Relaxed surfaces of BiOCl (P4/ncc)

Miller indices refer to the conventional cell with roughly a = 8.7 Å, c = 17.0 Å. A slab's termination, or an adsorbate's site, needn't be the most stable one. Unless it was free, the lattice is the bulk crystal's, which may come from another functional.

A (001) slab (20 Bi, 20 Cl and 20 O atoms), relaxed in r2SCAN+rVV10:
60
Lattice="8.6196 0 0 0 8.6196 0 0 0 28.2447" pbc="T T F"
Cl 7.326 0.427 7.27
Cl 2.155 2.155 7.272
Cl 5.603 3.883 7.27
Cl 0.427 5.603 7.27
Cl 3.883 7.326 7.27
Bi 4.74 1.294 8.656
Bi 8.189 3.016 8.656
Bi 3.016 4.74 8.656
Bi 6.465 6.465 8.653
Bi 1.294 8.189 8.656
O 3.023 0.427 9.914
O 0.427 1.287 9.914
O 6.465 2.155 9.925
O 3.882 3.023 9.914
O 1.287 3.882 9.914
O 7.324 4.742 9.923
O 4.742 5.605 9.923
O 2.155 6.465 9.925
O 8.188 7.324 9.923
O 5.605 8.188 9.923
Bi 7.33 0.43 11.182
Bi 2.155 2.155 11.194
Bi 5.6 3.879 11.182
Bi 0.43 5.6 11.182
Bi 3.879 7.33 11.182
Cl 4.716 1.325 12.543
Cl 8.213 2.984 12.543
Cl 2.984 4.716 12.543
Cl 1.325 8.213 12.543
Cl 6.465 6.465 12.618
Cl 2.155 2.155 15.627
Cl 5.635 0.406 15.702
Cl 7.294 3.903 15.702
Cl 3.903 5.635 15.702
Cl 0.406 7.294 15.702
Bi 8.189 1.29 17.063
Bi 4.74 3.02 17.063
Bi 1.29 4.74 17.063
Bi 6.465 6.465 17.051
Bi 3.02 8.189 17.063
O 1.296 0.432 18.321
O 3.878 1.296 18.321
O 6.465 2.155 18.32
O 0.432 3.014 18.321
O 3.014 3.878 18.321
O 5.597 4.737 18.331
O 8.192 5.597 18.331
O 2.155 6.465 18.32
O 4.737 7.333 18.331
O 7.333 8.192 18.331
Bi 5.604 0.43 19.589
Bi 2.155 2.155 19.591
Bi 7.326 3.879 19.589
Bi 3.879 5.604 19.589
Bi 0.43 7.326 19.589
Cl 8.192 1.293 20.974
Cl 4.737 3.017 20.974
Cl 1.293 4.737 20.974
Cl 6.465 6.465 20.973
Cl 3.017 8.192 20.974
